Tetragonal KIn2CSb from first principles

KIn2CSb was derived from KIn2CP (P4mm; itself a randomly generated crystal) by replacing P by Sb.

We optimised the atoms and lattice with plane-wave r2SCAN in VASP, keeping the symmetry. For comparison we relaxed it with PBE (VASP), the machine-learned potential PET-OMat-S and PBEsol (GPAW).

Computing times, on virtual CPUs of a shared server
Method | k-points | One run
r2SCAN (VASP) | 9×9×6 | not given
r2SCAN (GPAW) | 9×9×6 | 3.3 min on 8 CPUs
PBE (VASP) | 9×9×6 | not given
PBEsol (GPAW) | 9×9×6 | 5.9 min on 2 CPUs
TPSS (VASP) | 9×9×6 | not given
PET-OMat-S | n/a | under 1 s on 1 CPU
One run is the wall time to compute the 5-atom cell from scratch, at fixed geometry with those k-points, plus any analysis of its bands, orbitals and charges, which differs between methods.

The density of states is a broadened average over interpolated bands, and can be 20% or more from the value at the Fermi level itself. The orbitals' densities at the program's own Fermi level add up to more than the r2SCAN density of states. Two such values in three are over 10% too low, and some by half. The formation energy's elemental references include diamond-cubic C.

The crystal is tetragonal (P4mm). Its primitive cell in extended XYZ format, in Å:
5
Lattice="0 -3.2553 3.2553 0 3.2553 3.2553 -6.6627 0 0" pbc="T T T"
C -2.392 0 3.255
Sb -4.665 0 0
K -6.081 0 3.255
In -2.817 1.628 1.628
In -2.817 -1.628 1.628

At 0 K, PBE finds no imaginary vibration at the zone centre. In r2SCAN it is unstable against its elements.

Property | Method and value
Formation energy (eV/atom) | r2SCAN gives 0.413, PBE gives 0.502, PET-OMat-S gives 0.497, PBEsol gives 0.526
Volume per atom (Å³) | r2SCAN gives 28.24, PBE gives 29.26, PET-OMat-S gives 28.69, PBEsol gives 27.28
Bulk modulus (GPa) | PET-OMat-S gives 24
Density of states at E_F (states/eV per atom) | r2SCAN gives 0.27, PBE gives 0.32, PBEsol gives 0.29
Highest phonon at Γ (cm⁻¹) | PBE gives 329, PET-OMat-S gives 350

It has no band gap in r2SCAN, and the states at the Fermi level are mainly C p and Sb p.